Relaxed structures: ZnS0.25Se0.375Te0.375/InP on InP(110)

Each layer is strained to the substrate's lattice, and an alloy is one quasirandom cell.

Bulk ZnS0.25Se0.375Te0.375, strained in its (110) plane (4 S, 6 Se, 6 Te and 16 Zn atoms), relaxed in r2SCAN+rVV10:
32
Lattice="8.3226 0 0 0 11.77 0 0 0 8.001" pbc="T T T"
Zn 4.245 0.102 1.01
Zn 8.253 0.216 0.998
Te 2.035 4.325 1.011
Te 6.299 4.332 1.019
Zn 4.163 5.822 1
Te 2.044 10.42 1.029
Se 6.289 10.427 1.036
Zn 0.013 5.998 1.173
Zn 6.395 8.86 3.026
Se 4.168 1.485 3.055
S 8.319 1.47 3.055
Zn 2.004 2.803 3.138
Zn 6.319 2.758 3.105
Te 4.164 7.382 3.06
S 8.315 7.38 3.08
Zn 1.918 8.794 3.1
Zn 0.036 5.763 4.884
Zn 8.317 0.097 5
S 2.021 4.312 4.972
Se 6.275 4.337 4.975
Zn 4.084 5.594 4.992
Se 2.038 10.423 4.96
Se 6.292 10.413 4.968
Zn 4.174 11.728 4.978
Zn 1.988 2.83 6.841
Se 4.17 1.48 6.94
S 8.317 1.473 6.941
Zn 6.333 2.8 6.889
Te 4.175 7.385 6.937
Zn 2.071 8.94 6.892
Te 8.314 7.384 6.96
Zn 6.263 9.018 6.993

A superlattice of the two layers (32 In, 32 P, 8 S, 12 Se, 12 Te and 32 Zn atoms), relaxed in r2SCAN:
128
Lattice="8.3226 0 0 0 11.77 0 0 0 32.6474" pbc="T T T"
Zn 4.162 6.004 0.832
Zn 4.253 0.114 0.988
Zn 8.236 0.211 1.044
Zn 0.013 6.168 1.038
Te 2.047 4.472 1.109
Te 6.285 4.478 1.074
Te 2.047 10.408 1.094
Se 6.28 10.392 1.112
Se 4.166 1.506 3.049
Te 4.163 7.393 3.043
S 8.314 1.496 3.086
Zn 6.311 2.798 3.107
S 8.314 7.396 3.078
Zn 6.391 8.855 3.095
Zn 2.004 2.827 3.166
Zn 1.919 8.79 3.159
Zn 0.038 5.775 4.875
Zn 4.168 0.005 4.993
Zn 8.311 0.122 5.03
S 2.022 4.327 5.004
Se 6.276 4.35 4.996
Zn 4.082 5.608 4.973
Se 6.284 10.447 4.997
Se 2.038 10.454 4.989
Zn 6.331 2.818 6.92
Zn 1.989 2.86 6.886
Te 4.177 7.398 6.933
Te 8.321 7.41 6.949
Zn 2.083 8.967 6.924
Se 4.167 1.506 6.967
S 8.318 1.498 6.972
Zn 6.262 9.031 7.003
Zn 4.246 0.115 9.035
Zn 8.251 0.231 9.017
Te 2.033 4.357 9.049
Te 6.301 4.361 9.048
Zn 4.165 5.849 9.012
Se 6.288 10.445 9.044
Te 2.045 10.436 9.07
Zn 0.011 6.036 9.165
Zn 6.394 8.895 11.038
Se 4.169 1.515 11.066
S 8.314 1.495 11.066
Zn 6.319 2.799 11.148
Te 4.169 7.406 11.083
S 8.312 7.411 11.072
Zn 1.922 8.816 11.148
Zn 2.001 2.819 11.174
Zn 0.043 5.768 12.846
Zn 8.316 0.126 13.002
S 2.018 4.331 13.002
Se 6.28 4.353 13.037
Zn 4.078 5.595 12.994
Se 2.034 10.435 13.028
Se 6.287 10.437 12.978
Zn 4.161 11.762 12.982
S 0.009 1.549 14.923
Se 4.154 1.563 14.914
Te 0.018 7.409 14.896
Te 4.159 7.397 14.936
Zn 1.993 2.976 14.994
Zn 6.258 9.019 15.002
Zn 6.329 2.918 15.067
Zn 2.087 9.031 15.053
P 6.248 10.308 16.939
P 2.073 4.273 16.954
P 6.253 4.27 16.983
P 2.08 10.316 16.977
In 0.002 11.768 17.028
In 4.164 11.752 17.074
In 0.001 5.721 17.16
In 4.164 5.704 17.169
In 2.081 8.817 19.047
In 6.244 8.823 19.031
P 0 1.447 19.113
P 4.165 1.452 19.138
In 2.08 2.908 19.096
In 6.246 2.913 19.119
P 0 7.336 19.116
P 4.164 7.332 19.117
P 2.082 4.4 21.171
P 6.243 4.404 21.183
In 0.001 5.877 21.212
In 4.162 5.879 21.211
P 2.083 10.253 21.162
P 6.242 10.251 21.158
In 0.001 11.721 21.179
In 4.162 11.725 21.198
In 2.079 2.915 23.246
In 6.244 2.914 23.246
P 0 1.438 23.256
P 4.162 1.441 23.269
P 0 7.337 23.295
P 4.162 7.34 23.286
In 2.08 8.805 23.255
In 6.244 8.808 23.262
P 2.079 4.385 25.331
P 6.244 4.387 25.324
P 2.079 10.285 25.327
P 6.244 10.279 25.349
In 0 5.859 25.374
In 4.162 5.853 25.351
In 0 11.756 25.358
In 4.162 11.752 25.363
P 4.159 1.455 27.446
In 2.078 2.93 27.418
In 6.245 2.917 27.394
P 4.157 7.331 27.421
In 2.077 8.802 27.392
In 6.244 8.794 27.424
P 0.002 1.448 27.45
P 0.003 7.321 27.466
P 2.082 4.395 29.509
P 6.239 4.408 29.457
In 4.163 5.882 29.518
P 2.083 10.29 29.455
P 6.238 10.287 29.497
In 8.32 11.744 29.546
In 4.163 11.758 29.539
In 8.318 5.871 29.582
In 6.246 2.841 31.434
In 2.073 2.798 31.487
In 2.075 8.752 31.459
P 4.175 7.344 31.596
In 6.25 8.814 31.558
P 4.181 1.387 31.664
P 8.298 1.389 31.663
P 8.312 7.343 31.675
